Relaxed structures: P42/mnm IrO2(110) on P63/mmc Ti3Al(10-10)

4 cells of IrO2(110) on 3 of Ti3Al(10-10), with [1-11] along [1-213]; the film is strained by +4.3% and −4.5% in the plane and +0.6% along its normal. The learned potential PET-MAD placed the film on the substrate, for up to three pairs of terminations. DFT then relaxed up to 6 Å on each side of the interface, with the rest of the substrate held and the rest of the film rigid, and the same atoms of each slab alone.

The interface (18 Al, 32 Ir, 64 O and 54 Ti atoms), relaxed in r2SCAN+rVV10:
168
Lattice="4.6238 5.7405 0 -9.2475 5.7405 0 0 0 40.32" pbc="T T F"
Ti -1.16 1.369 7.154
Ti -5.783 4.375 7.151
Ti -1.16 4.375 7.151
Ti 3.464 4.375 7.151
Ti -5.784 7.109 7.154
Ti -1.16 7.109 7.154
Al -3.471 2.872 7.811
Al 1.153 2.872 7.811
Al -3.471 8.613 7.811
Ti -8.093 5.742 7.936
Ti -3.469 5.742 7.936
Ti 1.155 5.742 7.936
Ti -1.157 2.871 9.453
Al -5.783 5.742 9.545
Al -1.159 5.742 9.545
Al 3.465 5.742 9.545
Ti -5.781 8.611 9.453
Ti -1.157 8.611 9.453
Ti -3.47 4.33 10.31
Ti 1.153 4.33 10.31
Ti -8.093 7.154 10.31
Ti -3.469 7.154 10.31
Ti 1.155 7.154 10.31
Ti -3.47 10.07 10.31
Ti -1.156 1.405 12.008
Ti -5.78 4.335 12.008
Ti -1.156 4.335 12.008
Ti 3.468 4.335 12.008
Ti -5.78 7.146 12.008
Ti -1.156 7.146 12.008
Al -8.092 5.74 12.819
Al -3.468 5.74 12.819
Al 1.156 5.74 12.819
Ti -3.468 2.87 12.853
Ti 1.156 2.87 12.853
Ti -3.468 8.611 12.853
Ti -5.78 5.74 14.442
Ti -1.156 5.74 14.442
Ti 3.468 5.74 14.442
Al -1.156 2.87 14.476
Al -5.78 8.611 14.476
Al -1.156 8.611 14.476
Ti 1.156 1.465 15.287
Ti -3.468 4.276 15.287
Ti 1.156 4.276 15.287
Ti -3.468 7.205 15.287
Ti 1.156 7.205 15.287
Ti -3.468 10.016 15.287
Ti -5.811 7.182 16.741
Ti -1.2 4.194 16.924
Ti -1.146 7.232 16.946
Ti -1.131 1.287 16.954
Ti -5.7 4.358 17.228
Ti -5.831 9.856 17.257
Al -3.423 2.675 17.613
Al 1.09 2.774 17.752
Ti 1.022 5.665 17.84
Ti -3.308 5.887 17.787
Ti -8.033 5.774 17.928
Al -3.377 8.623 17.858
Ti -5.707 7.592 19.134
Al 3.305 5.83 19.336
Ti -1.097 2.885 19.444
Al -1.116 5.612 19.422
O -5.866 9.576 19.462
Ti -3.77 4.258 19.595
Ti -1.239 8.293 19.682
Al -6.452 5.154 20.111
Ti 1.521 4.11 20.217
Ti 0.742 1.351 20.383
Ti 1.042 6.955 20.506
O -2.623 2.879 20.554
Ti -3.227 6.933 20.564
Ti -4.253 9.874 20.672
O -4.967 7.784 21.077
O -3.711 5.053 21.254
O -0.365 8.204 21.681
O 0.772 5.161 21.764
O 1.83 2.309 21.923
O -6.147 5.236 21.998
Ir 2.683 5.964 22.04
Ir -1.003 6.203 22.081
Ir 0.057 3.242 22.153
Ir -2.176 9.03 22.172
Ir -3.248 3.45 22.384
Ir -7.906 6.093 22.394
O -2.706 7.155 22.513
Ir -5.801 9.142 22.482
O -0.397 1.307 22.576
O -1.526 4.342 22.623
Ir -4.544 6.243 22.568
O -3.915 9.948 22.631
O -2.822 1.83 23.469
O -4.076 4.688 23.708
O 2.759 4.72 23.704
O -5.345 7.593 23.707
O 0.234 3.357 24.331
O -0.87 6.261 24.285
O -2.035 9.117 24.316
O -7.804 6.278 24.41
O -0.96 0.994 25.526
Ir -2.681 1.921 25.499
O -2.11 3.869 25.512
Ir -0.367 4.802 25.548
O -3.268 6.745 25.541
O -4.432 9.615 25.547
Ir 0.778 1.936 25.595
O -4.394 2.85 25.593
Ir -7.293 4.795 25.593
Ir -3.837 4.797 25.613
Ir 3.08 4.808 25.606
O 1.363 5.739 25.618
Ir -5.01 7.683 25.617
Ir -1.505 7.668 25.557
O -5.558 5.731 25.662
O -6.734 8.615 25.684
O 0.208 3.362 26.821
O -7.884 6.232 26.821
O -0.948 6.232 26.821
O -2.104 9.102 26.821
O -2.682 1.928 27.538
O -3.838 4.798 27.538
O 3.098 4.798 27.538
O -4.994 7.668 27.538
O -0.364 1.421 28.793
O 1.933 2.435 28.782
Ir -3.26 3.362 28.779
Ir 0.207 3.364 28.784
O -1.52 4.291 28.793
O -6.159 5.305 28.782
O 0.777 5.305 28.782
Ir -7.884 6.235 28.784
Ir -4.416 6.233 28.779
Ir -0.948 6.235 28.784
Ir 2.52 6.233 28.779
O -2.676 7.162 28.793
O -0.379 8.175 28.782
Ir -5.572 9.103 28.779
Ir -2.104 9.105 28.784
O -3.832 10.032 28.793
O -2.692 1.924 29.998
O -3.848 4.794 29.998
O 3.088 4.794 29.998
O -5.004 7.664 29.998
O 0.215 3.371 30.734
O -7.877 6.241 30.734
O -0.941 6.241 30.734
O -2.097 9.111 30.734
Ir -2.672 1.939 31.91
Ir -3.828 4.81 31.91
Ir 3.107 4.81 31.91
Ir -4.984 7.68 31.91
Ir 0.795 1.938 32.014
Ir -7.296 4.808 32.014
Ir -0.361 4.808 32.014
Ir -1.517 7.678 32.014
O -0.955 1.002 32.054
O -4.39 2.873 32.056
O -2.111 3.872 32.054
O -5.546 5.743 32.056
O 1.39 5.743 32.056
O -3.267 6.742 32.054
O -6.702 8.613 32.056
O -4.423 9.612 32.054
O 0.218 3.373 33.185
O -7.874 6.243 33.185
O -0.938 6.243 33.185
O -2.094 9.113 33.185

The strained slab of P42/mnm IrO2(110) alone (32 Ir and 64 O atoms), relaxed in r2SCAN+rVV10:
96
Lattice="4.6238 5.7405 0 -9.2475 5.7405 0 0 0 25.6" pbc="T T F"
O -2.701 1.919 6.801
O -3.857 4.79 6.8
O 3.078 4.79 6.8
O -5.013 7.66 6.8
O -0.368 1.416 7.96
O 1.909 2.426 7.971
Ir -3.275 3.356 7.987
O -1.524 4.286 7.96
O -6.183 5.297 7.971
O 0.753 5.297 7.971
Ir -4.431 6.226 7.986
Ir 2.505 6.226 7.987
O -2.68 7.156 7.96
O -0.403 8.167 7.971
Ir -5.587 9.097 7.987
O -3.836 10.027 7.96
Ir 0.194 3.357 8.071
Ir -7.898 6.227 8.071
Ir -0.963 6.227 8.071
Ir -2.118 9.098 8.071
O -2.702 1.919 9.246
O -3.858 4.789 9.246
O 3.078 4.789 9.246
O -5.014 7.659 9.246
O 0.145 3.335 9.978
O -7.946 6.205 9.978
O -1.011 6.205 9.978
O -2.167 9.075 9.978
O -0.996 0.977 11.2
Ir -2.716 1.914 11.191
Ir 0.751 1.912 11.207
O -4.439 2.849 11.183
O -2.152 3.848 11.2
Ir -7.34 4.782 11.207
Ir -3.873 4.784 11.191
Ir -0.405 4.782 11.207
Ir 3.063 4.784 11.191
O -5.595 5.719 11.183
O 1.34 5.719 11.183
O -3.308 6.718 11.2
Ir -5.028 7.655 11.191
Ir -1.561 7.652 11.207
O -6.751 8.589 11.183
O -4.464 9.588 11.2
O 0.175 3.349 12.441
O -7.916 6.219 12.441
O -0.981 6.219 12.441
O -2.137 9.089 12.441
O -2.714 1.914 13.158
O -3.87 4.785 13.158
O 3.065 4.784 13.158
O -5.026 7.655 13.158
O -0.397 1.408 14.413
O 1.9 2.421 14.401
Ir -3.292 3.349 14.399
Ir 0.175 3.351 14.404
O -1.552 4.278 14.413
O -6.191 5.292 14.401
O 0.744 5.292 14.401
Ir -7.917 6.221 14.404
Ir -4.448 6.219 14.399
Ir -0.981 6.221 14.404
Ir 2.487 6.219 14.399
O -2.708 7.148 14.413
O -0.412 8.162 14.401
Ir -5.604 9.089 14.399
Ir -2.137 9.091 14.404
O -3.864 10.018 14.413
O -2.724 1.911 15.618
O -3.881 4.781 15.618
O 3.055 4.781 15.618
O -5.036 7.651 15.618
O 0.182 3.357 16.354
O -7.909 6.228 16.354
O -0.974 6.228 16.354
O -2.13 9.098 16.354
Ir -2.705 1.926 17.53
Ir -3.861 4.796 17.53
Ir 3.075 4.796 17.53
Ir -5.017 7.666 17.53
Ir 0.763 1.924 17.634
Ir -7.329 4.794 17.634
Ir -0.393 4.794 17.634
Ir -1.549 7.665 17.634
O -0.988 0.988 17.673
O -4.423 2.859 17.675
O -2.144 3.858 17.673
O -5.579 5.729 17.675
O 1.357 5.729 17.675
O -3.3 6.729 17.673
O -6.735 8.6 17.675
O -4.456 9.599 17.673
O 0.185 3.359 18.805
O -7.907 6.23 18.805
O -0.971 6.23 18.805
O -2.127 9.1 18.805

The interface (18 Al, 32 Ir, 64 O and 54 Ti atoms), relaxed in r2SCAN+rVV10:
168
Lattice="4.6238 5.7405 0 -9.2475 5.7405 0 0 0 40.32" pbc="T T F"
Ti -5.781 5.745 7.113
Ti -1.157 5.745 7.113
Ti 3.467 5.745 7.113
Al -1.158 2.874 7.151
Al -5.782 8.614 7.151
Al -1.158 8.614 7.151
Ti 1.154 1.465 7.966
Ti -3.463 4.28 7.966
Ti 1.161 4.28 7.966
Ti -3.47 7.205 7.966
Ti 1.154 7.205 7.966
Ti -3.463 10.021 7.966
Ti -1.159 1.438 9.602
Ti -5.779 4.302 9.604
Ti -1.155 4.302 9.604
Ti -5.782 7.178 9.602
Ti -1.159 7.179 9.602
Ti -5.779 10.043 9.604
Al -3.472 2.872 10.435
Al 1.152 2.872 10.435
Al -3.472 8.612 10.435
Ti -8.091 5.743 10.461
Ti -3.468 5.743 10.461
Ti 1.156 5.743 10.461
Ti -1.156 2.87 12.046
Ti -5.78 8.611 12.046
Ti -1.156 8.611 12.046
Al -5.78 5.74 12.08
Al -1.156 5.74 12.08
Al 3.468 5.74 12.08
Ti -3.468 4.335 12.891
Ti 1.156 4.335 12.891
Ti -8.092 7.146 12.891
Ti -3.468 7.146 12.891
Ti 1.156 7.146 12.891
Ti -3.468 10.076 12.891
Ti -1.156 1.405 14.583
Ti -5.78 4.335 14.583
Ti -1.156 4.335 14.583
Ti 3.468 4.335 14.583
Ti -5.78 7.146 14.583
Ti -1.156 7.146 14.583
Ti -3.468 2.87 15.429
Ti 1.156 2.87 15.429
Al -8.092 5.74 15.394
Al -3.468 5.74 15.394
Al 1.156 5.74 15.394
Ti -3.468 8.611 15.429
Al -1.165 2.877 16.983
Ti -5.761 5.684 17.01
Al -5.777 8.591 17.013
Ti -1.216 5.707 17.098
Ti 3.483 5.761 17.05
Al -1.166 8.595 17.082
Ti 1.141 4.314 17.811
Ti -8.033 7.173 17.814
Ti -3.457 10.056 17.833
Ti -3.488 4.284 17.91
Ti 1.11 7.203 17.89
Ti -3.474 7.253 17.902
O -0.04 5.667 18.851
Ti -1.211 1.672 19.324
Ti -5.693 9.712 19.447
Ti -5.899 4.288 19.494
Ti -1.199 7.081 19.592
O 1.733 4.239 19.724
Ti -5.762 6.961 19.716
Al 1.143 2.64 20.262
Al -3.583 2.918 20.315
Ti -1.061 4.27 20.3
Ti -3.427 5.707 20.41
Ti -8.553 5.795 20.408
Al -3.609 8.526 20.352
Ti 1.49 5.91 20.587
O -0.891 8.496 20.939
O -6.641 5.665 20.979
Ir -1.536 1.286 22.135
O -3.339 2.159 22.119
O -1.045 3.233 22.097
O -4.498 5.129 22.219
O 2.424 5.127 22.202
O -2.275 6.064 22.158
O -3.307 8.953 22.162
Ir -5.062 9.912 22.18
O 0.187 0.35 22.253
Ir -2.774 4.147 22.306
Ir -0.448 6.859 22.274
Ir -7.361 7.227 22.337
Ir -6.186 4.173 22.372
Ir 0.659 4.161 22.398
Ir -4.016 7.062 22.365
O -5.661 8.098 22.613
O 1.098 2.666 23.648
O -0.154 5.505 23.632
O -6.772 5.611 23.587
O -1.067 8.417 23.559
O -1.607 1.328 24.298
O -5.073 9.945 24.331
O -2.805 4.155 24.36
O -3.885 7.057 24.387
O -5.084 4.679 25.549
O 1.841 4.683 25.535
O 0.698 7.549 25.545
Ir -1.025 8.477 25.549
Ir -2.183 2.738 25.573
Ir 1.284 2.736 25.59
O -0.447 3.673 25.602
Ir -6.805 5.612 25.559
Ir -3.343 5.611 25.589
Ir 0.114 5.619 25.581
Ir 3.587 5.621 25.556
O -8.536 6.538 25.584
O -1.608 6.548 25.61
O -6.231 7.556 25.563
Ir -4.494 8.501 25.574
O -2.746 9.419 25.556
O -1.603 1.315 26.807
O -2.759 4.185 26.807
O -3.915 7.055 26.807
O -5.071 9.925 26.807
O 1.287 2.751 27.524
O -6.804 5.621 27.524
O 0.131 5.621 27.524
O -1.025 8.491 27.524
O 0.122 0.387 28.767
Ir -1.603 1.317 28.77
O -3.33 2.244 28.779
O -1.034 3.258 28.767
Ir -6.226 4.185 28.765
Ir -2.759 4.187 28.77
Ir 0.709 4.185 28.765
O -4.486 5.114 28.779
O 2.449 5.114 28.779
O -2.19 6.128 28.767
Ir -7.382 7.056 28.765
Ir -3.915 7.058 28.77
Ir -0.447 7.056 28.765
O -5.642 7.984 28.779
O -3.346 8.998 28.767
Ir -5.071 9.928 28.77
O 1.277 2.747 29.984
O -6.814 5.617 29.984
O 0.121 5.617 29.984
O -1.035 8.487 29.984
O -1.596 1.323 30.72
O -2.752 4.194 30.72
O -3.908 7.064 30.72
O -5.064 9.934 30.72
Ir 1.296 2.762 31.896
Ir -6.795 5.633 31.896
Ir 0.141 5.633 31.896
Ir -1.015 8.503 31.896
Ir -2.171 2.76 32
O -0.421 3.696 32.042
O -5.078 4.695 32.04
O 1.858 4.695 32.04
Ir -3.327 5.631 32
Ir 3.608 5.631 32
O -8.513 6.566 32.042
O -1.577 6.566 32.042
O -6.234 7.565 32.04
O 0.702 7.565 32.04
Ir -4.483 8.501 32
O -2.733 9.436 32.042
O -1.593 1.326 33.171
O -2.749 4.196 33.171
O -3.905 7.066 33.171
O -5.061 9.936 33.171
